Relaxed structures: amorphous SiO2/HfO2 with an oxide layer of 75% Cs and 25% La

Each slab has the added oxide between SiO2 below and HfO2 above. Learned potentials melted, quenched and relaxed it. DFT then relaxed only its middle, for up to 12 steps.

A slab (Cs6Hf24La2O102Si24), relaxed in r2SCAN:
158
Lattice="10.5 0 0 0 10.5 0 0 0 30" pbc="T T F"
O 0.985 2.749 5.074
O 1.237 5.369 5.201
O 4.037 5.784 5.272
O 2.121 0.061 5.448
O 10.129 0.573 5.449
O 2.299 7.861 5.426
O 9.185 4.072 5.657
Si 2.515 6.272 5.749
Si 1.067 1.28 5.784
O 7.373 2.01 5.836
Si 0.334 4.105 5.772
O 6.572 4.59 5.76
O 6.233 7.219 5.82
O 8.583 8.67 5.754
Si 5.492 5.781 6.086
Si 7.741 3.559 6.288
Si 1.964 9.177 6.323
O 6.373 9.893 6.293
Si 9.562 9.841 6.362
Si 7.108 8.425 6.453
Si 7.122 0.737 6.851
O 0.416 9.106 6.873
O 8.574 0.166 7.379
O 1.441 1.63 7.352
O 0.587 4.054 7.372
O 2.531 6.176 7.367
O 5.068 5.57 7.646
O 2.905 9.26 7.649
O 7.752 3.458 7.944
O 3.155 3.699 7.917
O 7.347 8.009 8.012
O 6.284 1.317 8.108
Si 1.657 3.068 8.089
Si 3.575 5.255 8.201
Si 6.663 2.694 8.884
O 5.248 3.447 9.246
Si 2.9 9.539 9.225
O 9.38 9.101 9.396
Si 7.978 8.263 9.482
O 1.28 2.702 9.644
O 2.721 0.579 9.688
O 3.547 5.709 9.743
O 1.613 8.722 9.805
O 4.332 9.092 9.775
O 8.358 6.887 10.277
O 6.872 9.016 10.372
Si 0.172 9.191 10.379
Si 1.583 1.365 10.535
O 7.024 2.648 10.517
O 0.374 0.266 10.803
Si 5.553 3.377 10.855
Si 5.372 8.863 11.001
O 10.226 5.197 11.13
Si 4.188 5.945 11.209
Si 9.514 6.642 11.405
O 5.016 7.313 11.428
O 5.372 4.838 11.496
O 10.352 8.065 11.532
O 4.683 2.381 11.758
O 2.123 1.796 11.997
O 2.957 5.863 12.232
O 5.305 9.762 12.293
Si 9.836 4.646 12.697
Si 3.436 2.254 12.859
O 9.062 6.189 12.927
O 8.948 3.416 13.079
O 0.779 4.697 13.475
La 6.355 0.95 13.59
O 3.153 3.667 13.578
Si 2.354 5.11 13.593
O 3.983 1.201 13.901
Cs 2.834 8.807 13.887
Cs 6.649 7.214 14.097
O 7.457 9.996 14.607
O 2.585 6.046 14.823
Cs 9.774 2.089 15.72
O 6.635 1.467 16.259
Cs 10.1 6.349 16.529
O 5.252 9.026 16.5
Hf 6.959 9.887 16.642
Cs 3.135 1.276 16.654
Cs 4.476 6.058 16.857
O 8.392 8.682 17.164
O 5.084 3.356 17.332
O 7.925 3.543 17.288
Si 6.549 2.683 17.362
O 6.805 10.182 18.708
O 6.586 2.201 18.966
O 10.122 4.839 19.047
O 2.727 7.499 19.044
La 4.74 8.817 18.999
O 2.744 10.169 18.989
O 10.128 2.351 19.126
O 2.977 4.808 19.074
O 6.734 7.467 19.122
O 10.127 7.562 19.137
O 10.121 10.086 19.073
O 2.974 2.35 19.223
O 6.515 4.705 19.275
Hf 8.384 8.791 19.289
Hf 8.389 3.697 19.416
Hf 4.704 3.66 19.506
Hf 1.29 3.655 19.626
Hf 1.241 8.907 19.596
Hf 6.589 0.919 20.611
Hf 10.023 0.949 20.627
Hf 3.026 0.922 20.653
Hf 6.539 6.218 20.672
Hf 10.041 6.245 20.683
Hf 3.021 6.268 20.659
O 4.837 10.423 20.67
O 8.267 10.299 20.803
O 4.708 5.102 20.906
O 8.358 5.098 20.885
O 8.268 2.362 21.023
O 1.284 5.085 21.004
O 1.269 10.331 21.043
O 1.268 2.349 21.149
O 4.866 2.384 21.077
O 4.746 7.561 21.067
O 8.367 7.615 21.097
O 1.28 7.619 21.175
O 3.038 1.205 22.782
O 6.547 1.208 22.78
O 10.048 1.208 22.775
O 3.036 6.457 22.784
O 6.545 6.462 22.78
O 10.042 6.461 22.786
O 3.041 3.729 22.982
O 6.543 3.733 22.972
O 10.041 3.735 22.974
O 3.05 8.982 22.979
O 6.55 8.985 22.97
O 10.053 8.983 22.978
Hf 1.289 2.615 23.265
Hf 4.793 2.617 23.267
Hf 8.295 2.617 23.261
Hf 1.299 7.866 23.272
Hf 4.799 7.868 23.265
Hf 8.299 7.868 23.266
Hf 3.041 5.2 24.367
Hf 6.544 5.202 24.361
Hf 10.042 5.201 24.367
Hf 3.051 10.451 24.367
Hf 6.552 10.45 24.362
Hf 10.052 10.454 24.363
O 1.294 1.24 24.736
O 4.796 1.242 24.735
O 8.304 1.242 24.731
O 1.293 6.49 24.744
O 4.792 6.492 24.733
O 8.29 6.494 24.739
O 1.288 4.049 24.794
O 4.795 4.053 24.792
O 8.291 4.051 24.79
O 1.304 9.298 24.799
O 4.806 9.301 24.794
O 8.299 9.301 24.792

A slab (Cs6Hf24La2O102Si24), relaxed in r2SCAN:
158
Lattice="10.5 0 0 0 10.5 0 0 0 30" pbc="T T F"
O 5.09 1.649 5.122
O 2.459 2.173 5.138
O 3.092 10.142 5.105
O 7.808 2.2 5.387
O 2.63 7.328 5.412
Si 3.602 1.123 5.608
O 6.095 4.151 5.649
O 10.441 2.784 5.702
Si 6.279 2.517 5.839
O 2.141 4.635 5.796
O 9.418 0.23 5.866
O 0.182 6.115 5.858
Si 1.507 3.139 6.035
Si 3.26 8.761 5.955
Si 9.194 1.832 6.164
Si 1.749 6.162 6.188
O 4.846 8.746 6.179
O 8.343 5.433 6.295
O 9.32 8.074 6.422
Si 6.777 5.261 6.639
O 6.265 6.781 6.594
O 7.219 9.412 6.717
Si 9.443 6.507 6.794
Si 8.832 9.543 6.818
Si 6.088 8.315 7.085
O 3.617 1.126 7.238
O 6.202 2.205 7.438
O 2.619 8.9 7.433
O 1.699 2.822 7.629
O 8.988 1.961 7.788
O 1.749 6.509 7.795
O 6.53 4.688 8.139
Si 3.077 2.262 8.266
O 9.324 9.931 8.317
O 4.138 3.494 8.366
O 9.465 6.393 8.425
Si 5.746 3.326 8.516
Si 2.61 7.685 8.507
O 5.972 8.357 8.717
O 3.969 6.852 8.821
Si 9.059 0.885 9.009
O 1.722 8.203 9.695
O 2.836 1.691 9.761
Si 5.115 7.573 9.804
O 10.347 1.287 9.892
Si 9.831 5.772 9.915
O 7.811 0.83 10.027
O 6.172 3.295 10.073
O 0.66 4.886 10.068
O 8.46 5.008 10.378
O 6.033 6.547 10.599
La 2.811 4.555 10.735
O 10.146 7.062 10.937
O 4.315 8.47 10.857
Si 7.347 4.019 11.025
Si 0.819 8.168 11.023
O 0.177 9.593 11.243
Si 0.006 0.679 11.381
Si 2.802 1.447 11.43
Si 7.74 1.203 11.671
O 8.108 2.81 11.705
O 3.269 10.479 11.884
O 1.261 1.474 11.985
O 3.464 2.773 11.993
O 4.063 5.777 12.092
Si 5.636 6.063 12.135
Si 3.407 8.881 12.145
O 1.973 8.047 12.165
O 9.217 0.763 12.318
O 6.575 4.75 12.254
O 6.546 0.662 12.48
O 6.135 7.135 13.232
O 3.989 8.561 13.584
Si 5.255 7.909 14.421
Cs 8.653 9.5 14.56
Cs 5.211 1.974 14.721
Cs 8.471 5.575 14.676
O 6.022 9.126 15.102
O 4.816 6.855 15.544
O 6.485 4.277 15.824
Cs 1.351 1.098 16.12
Cs 1.478 7.277 16.746
O 9.3 0.132 17.107
Hf 5.635 5.418 17.075
O 7.33 6.826 17.134
La 5.413 8.822 17.374
O 3.437 10.124 17.43
Cs 8.596 3.071 17.587
O 4.104 3.984 17.567
O 4.319 6.936 18.107
O 9.724 5.358 18.726
O 9.773 8.292 18.828
Hf 8.691 10.101 18.821
O 6.71 5.143 18.886
O 7.203 1.05 18.964
O 1.779 1.657 18.959
Hf 8.348 6.714 18.976
O 7.193 8.633 19.048
O 1.881 5.093 19.089
Hf 3.129 3.356 19.163
O 2.134 8.446 19.322
Hf 3.06 10.445 19.343
Hf 3.229 6.576 19.75
O 4.295 1.734 19.795
O 4.822 9.671 19.849
O 4.16 4.669 20.249
O 10.02 10.458 20.296
O 9.921 3.204 20.462
Hf 0.336 5.029 20.492
Hf 6.14 1.432 20.552
Hf 0.512 8.452 20.588
Hf 0.631 1.691 20.731
Hf 5.997 5.105 20.738
O 9.865 6.788 20.835
Hf 6.112 8.503 20.783
O 4.78 6.971 20.921
O 7.294 6.745 21.015
O 1.953 3.269 21.122
O 6.821 3.25 21.1
O 1.951 10.362 21.139
O 1.83 6.767 21.209
O 7.106 10.255 21.262
O 0.716 1.542 22.815
O 5.966 1.537 22.827
O 0.711 5.038 22.815
O 5.961 5.032 22.829
O 0.713 8.539 22.817
O 5.963 8.528 22.828
O 3.245 1.537 23.011
O 8.494 1.535 23.02
O 3.241 5.041 23.013
O 8.488 5.032 23.029
O 3.243 8.539 23.013
O 8.491 8.534 23.023
Hf 2.128 3.288 23.294
Hf 7.377 3.282 23.315
Hf 2.127 6.789 23.297
Hf 7.377 6.783 23.315
Hf 2.128 10.289 23.297
Hf 7.38 10.284 23.311
Hf 4.711 1.535 24.407
Hf 9.969 1.536 24.406
Hf 4.71 5.036 24.409
Hf 9.969 5.033 24.407
Hf 4.71 8.535 24.409
Hf 9.967 8.535 24.407
O 0.764 3.288 24.773
O 3.564 3.288 24.824
O 6.007 3.282 24.788
O 8.821 3.282 24.84
O 0.763 6.786 24.773
O 3.564 6.789 24.828
O 6.008 6.781 24.788
O 8.823 6.786 24.837
O 0.762 10.291 24.772
O 3.564 10.287 24.831
O 6.006 10.285 24.778
O 8.821 10.287 24.837

A slab (Cs6Hf24La2O102Si24), relaxed in r2SCAN:
158
Lattice="10.5 0 0 0 10.5 0 0 0 30" pbc="T T F"
O 4.387 8.602 5.07
O 2.157 7.042 5.21
O 7.006 9.18 5.235
O 1.742 9.541 5.288
O 4.971 0.527 5.48
O 9.665 8.575 5.497
Si 2.89 8.423 5.645
Si 5.517 9.542 5.787
O 5.868 2.868 5.925
O 2.182 4.626 5.949
O 10.315 5.756 5.89
O 10.125 0.453 6.018
O 7.888 6.806 5.994
O 8.047 4.34 6.094
Si 8.16 8.385 6.069
Si 0.329 9.527 6.107
O 3.144 2.26 6.233
Si 1.388 6 6.187
Si 4.702 1.822 6.391
O 0.4 2.81 6.408
Si 8.85 5.644 6.558
Si 1.938 3.24 6.712
Si 7.188 3.207 6.816
Si 9.874 1.693 6.989
O 8.286 2.009 6.972
O 3.113 8.473 7.262
O 5.635 9.435 7.4
O 0.643 9.047 7.645
O 1.496 6.551 7.719
O 8.072 8.752 7.663
O 4.987 1.571 7.984
O 8.966 5.626 8.182
Si 1.843 8.073 8.187
O 1.97 3.516 8.297
O 6.578 3.609 8.286
O 10.328 1.296 8.474
Si 6.776 9.222 8.527
Si 5.458 2.688 9.126
O 7.314 0.045 9.281
O 6.175 8.205 9.604
Si 9.132 6.236 9.677
O 9.837 7.729 9.691
O 2.013 8.352 9.734
Si 2.364 3.332 9.844
O 4.002 3.035 9.86
Si 0.073 1.09 10.062
O 1.399 2.043 10.409
O 6.38 2.135 10.36
O 10.08 5.252 10.544
O 5.084 5.835 10.476
O 7.741 6.305 10.454
Si 0.558 8.386 10.528
Si 7.55 1.002 10.556
Si 6.215 6.888 10.622
O 9.105 1.53 10.679
O 2.069 4.676 10.706
O 0.334 10.035 10.654
Si 0.863 5.508 11.537
Cs 4.226 9.93 11.466
O 0.934 7.244 11.651
O 7.148 0.237 11.901
O 6.137 7.599 12.118
O 0.791 4.981 12.998
Cs 4.055 5.328 13.052
O 8.357 8.712 13.2
Cs 8.545 4.114 13.359
Si 7.636 10.22 13.404
Si 6.884 7.941 13.542
O 6.255 9.447 13.977
O 8.362 0.907 14.124
O 6.858 6.681 14.493
Cs 0.079 7.317 14.789
La 9.244 1.558 16.319
O 9.089 5.202 16.258
O 9.816 9.588 16.403
Cs 2.193 10.309 16.427
La 6.812 5.741 16.886
O 0.438 2.983 17.092
O 7.471 10.258 17.115
O 7.631 2.678 17.16
O 4.752 6.762 17.222
O 4.722 9.692 17.321
Si 8.677 9.135 17.401
O 7.872 7.724 17.464
Cs 4.026 3.067 17.608
Hf 10.439 4.941 17.617
O 1.002 6.661 17.576
Si 6.058 10.278 17.942
O 5.981 1.168 18.777
Hf 4.369 7.897 18.752
O 2.21 1.218 18.912
O 9.45 1.326 18.907
O 1.746 4.191 18.936
O 6.431 4.185 18.907
O 2.485 8.99 18.962
O 9.211 9.172 18.968
O 9.429 3.898 19.123
Hf 7.675 2.526 19.195
O 9.516 6.5 19.222
O 6.231 9.193 19.193
Hf 0.698 2.408 19.328
Hf 1.092 7.517 19.427
O 5.913 6.747 19.615
O 2.995 6.611 19.691
Hf 7.787 7.648 19.726
Hf 2.469 10.428 20.534
O 7.65 1.003 20.726
Hf 2.412 4.934 20.666
Hf 6.124 5.015 20.688
Hf 9.43 10.444 20.652
Hf 5.736 0.058 20.809
Hf 9.533 5.108 20.772
O 0.654 0.998 20.891
O 4.111 1.082 20.879
O 4.276 4.176 21.023
O 0.802 6.192 20.954
O 0.669 8.954 20.961
O 4.29 9.014 21.014
O 0.706 3.632 21.15
O 7.719 3.668 21.099
O 7.83 6.2 21.113
O 7.901 8.95 21.204
O 2.491 4.866 22.8
O 5.992 4.863 22.8
O 9.49 4.865 22.799
O 2.497 10.111 22.796
O 5.992 10.115 22.798
O 9.498 10.117 22.795
O 2.494 2.338 22.986
O 5.989 2.337 22.991
O 9.491 2.34 22.993
O 2.491 7.587 22.996
O 5.996 7.585 22.988
O 9.488 7.589 22.994
Hf 0.742 3.455 23.279
Hf 4.24 3.457 23.281
Hf 7.74 3.455 23.281
Hf 0.741 8.703 23.279
Hf 4.244 8.703 23.28
Hf 7.741 8.705 23.279
Hf 2.494 0.867 24.377
Hf 5.99 0.87 24.382
Hf 9.493 0.868 24.379
Hf 2.488 6.117 24.386
Hf 5.992 6.119 24.383
Hf 9.487 6.117 24.384
O 7.745 10.078 24.747
O 0.745 2.013 24.802
O 4.239 2.018 24.809
O 7.739 2.018 24.808
O 0.739 4.822 24.755
O 4.238 4.825 24.756
O 7.739 4.825 24.754
O 0.735 7.264 24.808
O 4.244 7.266 24.807
O 7.737 7.269 24.814
O 0.746 10.072 24.75
O 4.245 10.075 24.752

A slab (Cs6Hf24La2O102Si24), relaxed in r2SCAN:
158
Lattice="10.5 0 0 0 10.5 0 0 0 30" pbc="T T F"
O 2.104 0.169 5.217
O 1.002 2.716 5.155
O 2.278 7.878 5.176
O 9.487 4.816 5.272
O 1.642 5.239 5.283
O 3.65 2.209 5.42
O 10.461 9.365 5.479
Si 0.465 4.179 5.697
Si 2.14 1.703 5.769
Si 1.547 9.244 5.758
O 7.857 9.764 5.825
O 6.905 5.936 5.92
O 4.192 6.049 5.862
Si 2.596 6.413 5.881
O 9.032 7.354 5.862
O 5.622 3.816 6.019
Si 8.516 5.862 6.133
O 6.033 1.217 6.191
Si 9.152 8.893 6.291
Si 4.952 2.414 6.367
Si 5.515 5.344 6.534
Si 6.982 0.121 6.894
O 0.287 3.91 7.287
O 2.01 1.713 7.405
O 2.138 6.531 7.436
O 1.738 9.137 7.362
O 8.753 5.523 7.697
O 6.092 9.52 7.724
O 8.085 0.843 7.877
O 4.447 2.524 7.918
O 9.304 9.105 7.926
O 5.449 5.414 8.17
O 3.814 0.083 8.285
Si 2.284 7.912 8.259
Si 3.244 1.565 8.448
Si 9.769 4.477 8.387
O 3.886 8.082 8.507
Si 4.805 9.402 8.695
Si 8.991 10.428 8.868
O 8.916 3.333 9.15
O 0.123 5.291 9.475
O 1.457 7.841 9.635
O 10.312 0.483 9.672
Si 5.418 5.37 9.808
O 2.881 1.827 9.976
O 7.957 10.222 10.117
O 5.245 9.595 10.224
O 4.13 4.437 10.294
O 6.845 4.575 10.276
Si 8.101 3.627 10.534
O 5.399 6.765 10.474
Cs 7.92 7.461 10.933
O 7.542 2.237 11.137
Si 0.206 5.116 11.07
Si 1.178 7.874 11.221
Si 0.093 0.271 11.301
Si 7.77 0.666 11.45
O 9.299 4.34 11.494
O 1.625 4.477 11.455
Si 2.896 1.549 11.569
O 0.317 9.195 11.55
Si 3.266 4.442 11.662
O 0.212 6.627 11.681
Si 5.103 9.793 11.816
O 1.336 1.136 11.867
O 2.526 7.88 12.04
O 3.863 0.342 12.053
O 6.517 0.038 12.245
O 9.245 0.621 12.153
O 3.376 2.918 12.311
O 3.76 5.657 12.609
O 4.932 8.413 12.634
Si 3.719 7.291 12.993
O 3.5 7.399 14.545
Cs 9 5.559 14.723
O 6.962 9.547 15.424
Cs 5.997 1.798 15.573
La 5.216 8.326 16.068
O 7.432 4.046 16.246
O 6.992 6.841 16.309
Cs 2.213 0.826 16.694
Cs 2.386 5.462 16.727
La 8.595 8.786 16.706
O 10.022 6.927 17.081
Hf 6.548 5.235 17.442
O 4.653 10.16 17.449
O 9.939 0 17.484
O 4.966 3.688 17.631
Cs 9.644 3.054 17.797
O 4.761 6.643 17.759
O 8.191 5.476 18.74
Hf 9.904 6.698 19.026
O 0.76 5.221 19.139
O 8.918 8.564 19.128
O 1.006 1.349 19.216
O 6.405 1.541 19.193
O 0.992 8.426 19.223
O 6.348 8.557 19.2
Hf 5.162 10.309 19.324
Hf 10.363 10.136 19.365
Hf 4.944 3.119 19.5
O 5.84 5.067 19.602
Hf 4.923 7.041 19.691
O 3.862 1.259 19.9
O 3.88 8.873 20.053
O 3.113 3.601 20.17
O 3.212 6.479 20.524
O 8.537 3.313 20.573
O 8.817 0.05 20.663
Hf 2.086 1.72 20.777
Hf 1.788 5.006 20.8
Hf 7.549 5.057 20.765
Hf 7.651 8.565 20.792
Hf 7.542 1.629 20.896
O 8.695 6.743 20.895
Hf 2.127 8.322 20.858
O 1.232 10.238 21.238
O 6.062 3.189 21.319
O 6.197 6.944 21.312
O 6.266 10.265 21.275
O 0.895 3.257 21.389
O 0.846 6.798 21.373
O 2.122 1.54 22.968
O 7.369 1.536 22.956
O 2.125 5.037 22.975
O 7.372 5.043 22.959
O 2.122 8.533 22.968
O 7.37 8.534 22.963
O 4.842 1.528 23.157
O 10.098 1.538 23.158
O 4.848 5.031 23.165
O 10.099 5.035 23.162
O 4.846 8.529 23.163
O 10.097 8.536 23.156
Hf 5.959 3.28 23.44
Hf 0.713 10.285 23.448
Hf 5.96 10.281 23.445
Hf 0.716 3.286 23.457
Hf 0.716 6.786 23.453
Hf 5.965 6.781 23.451
Hf 8.625 1.535 24.542
Hf 8.626 5.035 24.545
Hf 8.629 8.535 24.545
Hf 3.378 1.528 24.553
Hf 3.381 5.028 24.558
Hf 3.378 8.527 24.554
O 2.086 3.28 24.932
O 7.334 3.287 24.908
O 2.086 6.787 24.93
O 7.335 6.786 24.924
O 2.086 10.285 24.919
O 7.334 10.291 24.914
O 4.53 3.275 24.976
O 9.774 3.284 24.978
O 4.53 6.777 24.981
O 9.775 6.787 24.971
O 4.529 10.277 24.978
O 9.775 10.285 24.971

A slab (Cs6Hf24La2O102Si24), relaxed in r2SCAN:
158
Lattice="10.5 0 0 0 10.5 0 0 0 30" pbc="T T F"
O 3.56 4.599 5.077
O 1.228 3.155 5.279
O 6.222 5.467 5.331
O 5.62 2.829 5.403
O 1.014 5.761 5.429
O 0.452 0.403 5.674
Si 5.069 4.354 5.723
Si 2.032 4.522 5.728
O 8.871 6.285 5.744
O 6.392 0.08 5.788
O 6.923 8.059 5.852
O 0.21 8.219 5.934
Si 7.275 6.494 6.086
Si 0.953 1.858 6.24
Si 10.4 6.647 6.231
Si 6.131 1.59 6.355
Si 10.399 9.663 6.607
Si 7.186 9.444 6.667
O 2.431 1.623 6.85
O 8.786 9.761 6.777
O 7.603 1.926 6.914
O 10.278 2.245 7.295
O 4.848 4.446 7.33
O 2.263 4.556 7.34
O 5.017 1.381 7.508
O 8.531 4.134 7.67
O 7.056 6.276 7.677
Si 8.781 2.547 7.802
O 0.083 6.417 7.841
Si 3.51 1.493 8.042
O 0.661 9.747 8.052
O 6.623 9.384 8.202
Si 3.548 4.322 8.299
Si 7.683 5.137 8.608
O 3.064 0.186 8.851
O 3.448 2.837 8.947
Si 1.807 9.703 9.209
O 8.697 1.998 9.307
Si 10.314 6.081 9.401
O 6.604 4.363 9.524
O 3.59 5.285 9.594
O 8.763 5.762 9.646
O 0.644 4.729 9.817
Si 6.597 9.129 9.813
O 2.798 8.629 9.949
O 0.189 7.409 10.264
O 5.219 9.911 10.295
O 6.705 7.686 10.351
O 7.763 10.191 10.353
Si 7.892 1.256 10.506
O 0.832 9.979 10.631
O 6.462 2.026 10.695
O 1.082 2.102 10.682
Si 6.393 3.627 10.944
Si 0.918 3.69 11.037
Si 3.834 9.532 10.952
Si 3.641 4.944 11.191
O 3.052 0.404 11.441
O 4.969 4.074 11.544
Si 0.326 8.443 11.522
Si 1.487 0.81 11.605
O 2.333 4.116 11.691
O 8.754 1.601 11.854
O 7.569 3.97 12.033
O 10.204 3.863 12.099
O 3.675 6.261 12.071
O 4.066 8.719 12.331
O 1.575 7.908 12.402
O 9.629 8.85 12.427
Si 8.846 3.079 12.596
Si 3.091 7.524 12.923
Cs 6.866 7.068 12.968
O 0.962 0.803 13.074
O 8.871 2.791 14.137
La 9.443 0.213 14.212
Cs 10.144 6.044 14.529
O 3.177 7.351 14.469
Cs 4.754 10.172 14.962
O 8.863 8.714 15.311
O 10.345 0.904 16.069
Cs 1.434 8.853 16.246
La 1.252 2.564 16.428
Cs 7.188 3.266 16.436
O 2.954 0.951 16.598
O 7.133 6.579 16.632
Hf 7.915 8.457 16.954
O 0.246 4.691 17.078
O 6.757 10.089 17.068
Cs 3.471 5.78 17.188
O 5.24 1.845 18.439
O 5.455 7.513 18.434
O 9.062 9.484 18.355
Hf 3.265 0.95 18.542
O 3.137 3.116 18.547
O 1.204 7.022 18.526
O 8.702 7.115 18.513
O 1.158 1.827 18.574
Hf 6.831 6.061 18.627
O 8.551 1.579 18.713
Hf 10.21 5.649 18.719
Hf 6.659 0.535 18.88
O 5.604 4.583 18.872
O 8.309 4.564 18.974
O 1.773 9.867 18.963
Hf 10.34 0.387 19.102
O 4.67 10.055 19.209
Hf 4.781 3.24 20.03
O 0.066 4.217 20.052
Hf 1.476 8.197 20.114
Hf 5.166 8.387 20.149
Hf 8.678 2.988 20.167
Hf 1.797 3.19 20.202
Hf 8.687 8.356 20.213
O 7.006 9.575 20.231
O 3.339 7.554 20.542
O 3.26 1.656 20.62
O 6.792 2.105 20.553
O 6.904 6.977 20.565
O 10.257 6.956 20.643
O 10.305 9.528 20.587
O 10.264 1.729 20.679
O 3.269 4.401 20.674
O 1.565 2.949 22.293
O 5.067 2.953 22.29
O 8.559 2.955 22.294
O 1.58 8.198 22.286
O 5.074 8.202 22.286
O 8.566 8.203 22.293
O 1.569 0.423 22.482
O 5.073 0.426 22.481
O 8.571 0.425 22.484
O 1.573 5.671 22.485
O 5.073 5.673 22.488
O 8.573 5.677 22.496
Hf 3.321 1.54 22.77
Hf 6.821 1.545 22.773
Hf 10.32 1.539 22.775
Hf 3.324 6.789 22.772
Hf 6.821 6.792 22.778
Hf 10.325 6.787 22.776
Hf 1.571 4.203 23.878
Hf 5.069 4.203 23.878
Hf 8.568 4.204 23.883
Hf 1.575 9.451 23.871
Hf 5.074 9.454 23.87
Hf 8.572 9.456 23.876
O 3.32 2.909 24.245
O 10.315 2.907 24.248
O 3.328 8.16 24.244
O 10.33 8.157 24.242
O 3.322 0.102 24.296
O 6.824 0.105 24.298
O 10.323 0.098 24.301
O 6.814 2.911 24.251
O 10.325 5.349 24.308
O 3.319 5.353 24.304
O 6.819 5.354 24.308
O 6.818 8.162 24.25

A slab (Cs6Hf24La2O102Si24), relaxed in r2SCAN:
158
Lattice="10.5 0 0 0 10.5 0 0 0 30" pbc="T T F"
O 8.038 7.598 5.153
O 1.297 8.131 5.238
O 9.515 9.741 5.176
O 1.598 0.231 5.403
O 1.614 5.299 5.356
O 8.597 4.931 5.538
O 6.602 9.758 5.632
O 2.584 2.646 5.652
Si 0.568 9.525 5.736
Si 8.099 9.102 5.783
O 4.185 0.449 6.114
Si 8.619 6.443 6.117
Si 1.216 6.733 6.079
Si 2.69 1.112 6.235
O 0.085 3.268 6.15
Si 1.607 3.85 6.16
O 10.165 6.702 6.518
Si 9.147 3.828 6.614
O 7.977 2.748 6.78
Si 5.559 10.349 6.771
O 2.138 6.81 7.414
O 8.351 9.051 7.394
O 0.426 9.484 7.362
O 6.371 1.012 7.519
O 7.773 6.522 7.489
O 2.039 4.202 7.679
O 2.243 1.185 7.805
O 9.152 0.88 7.98
Si 7.746 1.691 7.975
O 5.19 9.317 8.003
O 9.245 4.48 8.122
Si 9.56 9.828 8.15
Si 2.451 5.575 8.427
O 6.657 4.666 8.749
Si 8.066 5.465 8.67
O 4.051 5.562 8.672
Si 2.908 0.872 9.306
O 4.556 1.056 9.502
O 7.281 2.028 9.472
Si 5.416 5.608 9.523
O 5.926 7.188 9.511
Si 5.553 8.782 9.527
O 2.182 9.945 9.606
O 9.923 9.537 9.678
O 1.578 5.548 9.755
O 6.677 9.944 9.92
O 8.63 6.168 9.994
Si 6.124 1 10.077
Si 0.888 9.398 10.409
O 2.383 1.839 10.494
O 1.067 7.864 10.737
O 4.478 8.976 10.728
O 4.919 5.146 11.021
Cs 9.784 2.701 11.13
Si 1.302 6.339 11.128
O 6.367 1.457 11.593
Si 8.82 5.963 11.635
O 10.482 5.729 11.825
O 0.626 10.232 11.751
Si 2.771 2.252 12.032
O 2.641 3.845 11.962
O 8.014 4.684 12.099
O 2.619 6.298 12.056
Si 3.718 5.084 12.208
Si 4.409 8.973 12.401
O 8.375 7.21 12.523
O 4.184 1.924 12.698
O 2.922 9.571 12.75
Cs 8.47 9.908 12.756
Si 5.605 1.227 13.014
O 4.861 7.585 12.973
O 1.739 1.521 13.059
O 5.406 10.114 13.056
Si 1.537 10.35 13.136
O 4.39 4.865 13.615
La 6.482 5.938 13.648
O 6.412 1.762 14.258
O 0.779 9.836 14.391
Cs 0.15 7.019 14.757
O 7.746 4.768 15.349
Cs 3.122 2.935 15.617
O 6.476 7.141 15.73
Cs 7.135 9.747 16.211
La 7.197 2.742 16.364
Hf 7.395 5.952 16.926
O 5.575 4.484 17.007
O 5.008 1.301 17.089
O 9.129 1.342 17.065
Cs 3.962 7.993 17.177
O 8.862 7.38 17.475
O 8.748 4.42 17.777
Hf 10.052 0.924 18.641
O 0.919 2.654 18.719
O 0.77 9.604 18.687
O 6.35 6.129 18.778
O 6.397 2.743 18.867
Hf 5 4.507 18.878
O 5.871 9.792 18.918
Hf 4.988 1.129 18.961
O 0.421 6.18 19.01
Hf 9.866 8.066 19.01
O 3.304 5.503 19.121
Hf 10.027 4.243 19.18
O 8.765 9.971 19.292
O 3.872 2.917 19.584
O 3.16 0.57 19.796
O 9.13 2.307 19.811
O 3.05 8 20.111
Hf 1.983 6.313 20.35
Hf 2.083 2.465 20.361
O 8.457 7.754 20.355
Hf 7.098 9.522 20.387
Hf 1.957 9.588 20.408
Hf 7.414 2.869 20.544
O 8.575 4.68 20.54
Hf 7.201 6.251 20.549
O 0.827 0.904 20.919
O 6.348 0.985 20.891
O 1.088 4.319 20.858
O 5.976 4.467 20.893
O 0.622 7.969 20.915
O 6.019 7.886 21.019
O 1.984 2.67 22.585
O 7.236 2.67 22.588
O 1.986 6.17 22.581
O 7.238 6.169 22.587
O 1.986 9.671 22.582
O 7.237 9.67 22.587
O 4.706 2.668 22.779
O 9.956 2.671 22.779
O 4.71 6.169 22.778
O 9.957 6.171 22.778
O 4.708 9.67 22.779
O 9.958 9.67 22.775
Hf 0.572 0.921 23.066
Hf 5.824 0.92 23.071
Hf 0.571 4.422 23.065
Hf 5.823 4.418 23.069
Hf 0.573 7.92 23.064
Hf 5.824 7.92 23.069
Hf 3.235 2.668 24.169
Hf 8.486 2.669 24.173
Hf 3.236 6.169 24.166
Hf 8.487 6.17 24.171
Hf 3.236 9.668 24.169
Hf 8.489 9.669 24.17
O 1.941 0.922 24.541
O 7.193 0.922 24.546
O 1.94 4.425 24.54
O 7.191 4.421 24.545
O 1.942 7.923 24.538
O 7.192 7.922 24.544
O 4.383 0.919 24.596
O 9.634 0.918 24.593
O 4.381 4.418 24.591
O 9.633 4.42 24.594
O 4.383 7.918 24.591
O 9.635 7.92 24.591
